Relaxed surfaces of Fe3C (P6322)

Miller indices refer to the conventional cell with roughly a = 4.7 Å, c = 4.3 Å. A slab's termination, or an adsorbate's site, needn't be the most stable one. Unless it was free, the lattice is the bulk crystal's, which may come from another functional.

A (10-11) slab (12 C and 36 Fe atoms, net moment 76.3 μB), relaxed in RPBE:
48
Lattice="4.6957 0 0 0 11.9059 0 0 0 23.0496" pbc="T T F"
Fe 1.069 10.54 7.22
Fe 0.748 0.934 7.838
Fe 2.972 6.74 7.969
C 2.461 1.72 8.152
C 0.013 7.561 8.181
Fe 3.965 9.291 8.184
Fe 1.643 3.443 8.282
Fe 3.185 0.003 8.514
C 2.352 10.155 8.614
C 4.66 4.222 8.682
Fe 0.743 5.94 8.736
Fe 1.538 8.43 9.007
Fe 3.947 2.499 9.052
Fe 3.145 4.956 9.562
Fe 0.811 10.961 9.553
Fe 1.581 1.578 10.035
Fe 3.888 7.564 10.098
Fe 3.154 9.995 10.475
Fe 0.804 4.043 10.57
Fe 3.979 0.683 10.94
Fe 1.621 6.632 10.942
C 2.396 4.885 11.302
C 0.042 10.831 11.277
Fe 3.263 3.175 11.525
Fe 0.923 9.128 11.525
C 2.396 1.465 11.747
C 0.042 7.425 11.773
Fe 3.979 5.666 12.11
Fe 1.621 11.624 12.107
Fe 0.804 2.307 12.479
Fe 3.154 8.261 12.575
Fe 1.581 4.772 13.015
Fe 3.888 10.692 12.951
Fe 3.145 1.394 13.488
Fe 0.811 7.295 13.496
Fe 3.947 3.851 13.998
Fe 1.538 9.826 14.043
Fe 0.743 0.41 14.314
C 4.66 2.128 14.367
C 2.352 8.101 14.436
Fe 3.185 6.347 14.536
Fe 1.643 2.907 14.767
C 2.461 4.63 14.898
Fe 3.965 8.965 14.865
C 0.013 10.695 14.869
Fe 2.972 11.516 15.081
Fe 0.748 5.416 15.211
Fe 1.069 7.715 15.83

A (10-11) slab with N added as an adsorbate (24 C, 72 Fe and 1 N atoms, net moment 151.3 μB), relaxed in RPBE with the first 62 atoms held:
97
Lattice="9.3915 0 0 0 11.9059 0 0 0 23.0496" pbc="T T F"
Fe 1.069 10.54 5.97
Fe 5.765 10.54 5.97
Fe 0.748 0.934 6.588
Fe 5.444 0.934 6.588
Fe 2.972 6.74 6.719
Fe 7.668 6.74 6.719
C 2.461 1.72 6.902
C 7.157 1.72 6.902
C 0.013 7.561 6.931
C 4.709 7.561 6.931
Fe 3.965 9.291 6.934
Fe 8.661 9.291 6.934
Fe 1.643 3.443 7.032
Fe 6.339 3.443 7.032
Fe 3.185 0.003 7.264
Fe 7.881 0.003 7.264
C 4.66 4.222 7.432
C 9.356 4.222 7.432
C 2.352 10.155 7.364
C 7.048 10.155 7.364
Fe 0.743 5.94 7.486
Fe 5.439 5.94 7.486
Fe 3.947 2.499 7.802
Fe 8.642 2.499 7.802
Fe 1.538 8.43 7.757
Fe 6.234 8.43 7.757
Fe 3.145 4.956 8.312
Fe 7.84 4.956 8.312
Fe 0.811 10.961 8.303
Fe 5.507 10.961 8.303
Fe 1.581 1.578 8.785
Fe 6.276 1.578 8.785
Fe 3.888 7.564 8.848
Fe 8.583 7.564 8.848
Fe 3.154 9.995 9.225
Fe 7.85 9.995 9.225
Fe 0.804 4.043 9.32
Fe 5.499 4.043 9.32
Fe 3.979 0.683 9.69
Fe 8.674 0.683 9.69
Fe 1.621 6.632 9.692
Fe 6.317 6.632 9.692
C 0.042 10.831 10.027
C 4.738 10.831 10.027
C 2.396 4.885 10.052
C 7.092 4.885 10.052
Fe 3.263 3.175 10.275
Fe 7.959 3.175 10.275
Fe 0.923 9.128 10.275
Fe 5.618 9.128 10.275
C 2.396 1.465 10.497
C 7.092 1.465 10.497
C 0.042 7.425 10.523
C 4.738 7.425 10.523
Fe 3.979 5.666 10.86
Fe 8.674 5.666 10.86
Fe 1.621 11.624 10.857
Fe 6.317 11.624 10.857
Fe 0.804 2.307 11.229
Fe 5.499 2.307 11.229
Fe 3.154 8.261 11.325
Fe 7.85 8.261 11.325
Fe 3.892 10.701 11.716
Fe 8.598 10.724 11.714
Fe 1.572 4.757 11.764
Fe 6.276 4.777 11.764
Fe 7.841 1.36 12.227
Fe 0.812 7.288 12.249
Fe 5.505 7.296 12.249
Fe 3.16 1.387 12.276
Fe 8.644 3.886 12.712
Fe 3.936 3.843 12.753
Fe 1.558 9.838 12.816
Fe 6.261 9.826 12.782
C 4.745 2.149 13.046
Fe 5.46 0.399 13.066
C 9.29 2.177 13.072
Fe 0.768 0.476 13.206
C 2.353 8.086 13.182
C 7.051 8.108 13.185
Fe 3.163 6.314 13.287
Fe 7.892 6.367 13.282
Fe 6.384 2.921 13.522
Fe 1.601 2.838 13.614
C 2.414 4.581 13.644
C 7.18 4.653 13.648
Fe 3.973 8.933 13.615
Fe 8.675 8.966 13.61
C 4.772 10.645 13.645
C 0.013 10.706 13.614
Fe 3.081 11.442 13.923
Fe 7.681 11.511 13.855
Fe 0.726 5.391 13.974
Fe 5.449 5.418 13.954
N 2.27 1.164 14.068
Fe 1.072 7.702 14.582
Fe 5.788 7.716 14.587

A (10-11) slab (24 C and 72 Fe atoms, net moment 152.5 μB), relaxed in RPBE with the first 62 atoms held:
96
Lattice="9.3915 0 0 0 11.9059 0 0 0 23.0496" pbc="T T F"
Fe 1.069 10.54 5.97
Fe 5.765 10.54 5.97
Fe 0.748 0.934 6.588
Fe 5.444 0.934 6.588
Fe 2.972 6.74 6.719
Fe 7.668 6.74 6.719
C 2.461 1.72 6.902
C 7.157 1.72 6.902
C 0.013 7.561 6.931
C 4.709 7.561 6.931
Fe 3.965 9.291 6.934
Fe 8.661 9.291 6.934
Fe 1.643 3.443 7.032
Fe 6.339 3.443 7.032
Fe 3.185 0.003 7.264
Fe 7.881 0.003 7.264
C 4.66 4.222 7.432
C 9.356 4.222 7.432
C 2.352 10.155 7.364
C 7.048 10.155 7.364
Fe 0.743 5.94 7.486
Fe 5.439 5.94 7.486
Fe 3.947 2.499 7.802
Fe 8.642 2.499 7.802
Fe 1.538 8.43 7.757
Fe 6.234 8.43 7.757
Fe 3.145 4.956 8.312
Fe 7.84 4.956 8.312
Fe 0.811 10.961 8.303
Fe 5.507 10.961 8.303
Fe 1.581 1.578 8.785
Fe 6.276 1.578 8.785
Fe 3.888 7.564 8.848
Fe 8.583 7.564 8.848
Fe 3.154 9.995 9.225
Fe 7.85 9.995 9.225
Fe 0.804 4.043 9.32
Fe 5.499 4.043 9.32
Fe 3.979 0.683 9.69
Fe 8.674 0.683 9.69
Fe 1.621 6.632 9.692
Fe 6.317 6.632 9.692
C 0.042 10.831 10.027
C 4.738 10.831 10.027
C 2.396 4.885 10.052
C 7.092 4.885 10.052
Fe 3.263 3.175 10.275
Fe 7.959 3.175 10.275
Fe 0.923 9.128 10.275
Fe 5.618 9.128 10.275
C 2.396 1.465 10.497
C 7.092 1.465 10.497
C 0.042 7.425 10.523
C 4.738 7.425 10.523
Fe 3.979 5.666 10.86
Fe 8.674 5.666 10.86
Fe 1.621 11.624 10.857
Fe 6.317 11.624 10.857
Fe 0.804 2.307 11.229
Fe 5.499 2.307 11.229
Fe 3.154 8.261 11.325
Fe 7.85 8.261 11.325
Fe 3.888 10.693 11.701
Fe 8.583 10.693 11.701
Fe 1.579 4.771 11.764
Fe 6.276 4.771 11.764
Fe 3.144 1.393 12.237
Fe 7.84 1.392 12.238
Fe 0.811 7.295 12.247
Fe 5.506 7.295 12.247
Fe 8.641 3.85 12.747
Fe 3.945 3.851 12.749
Fe 1.539 9.827 12.793
Fe 6.235 9.827 12.791
Fe 0.745 0.41 13.064
Fe 5.44 0.41 13.064
C 4.659 2.128 13.119
C 9.356 2.127 13.118
C 2.352 8.103 13.185
C 7.047 8.103 13.185
Fe 3.184 6.347 13.283
Fe 7.879 6.347 13.282
Fe 1.642 2.906 13.518
Fe 6.338 2.907 13.517
C 2.459 4.63 13.647
C 7.156 4.629 13.647
Fe 3.966 8.965 13.616
Fe 8.661 8.964 13.617
C 0.013 10.695 13.618
C 4.711 10.695 13.619
Fe 2.975 11.515 13.83
Fe 7.668 11.514 13.831
Fe 0.745 5.417 13.96
Fe 5.443 5.417 13.96
Fe 1.073 7.716 14.582
Fe 5.769 7.715 14.582
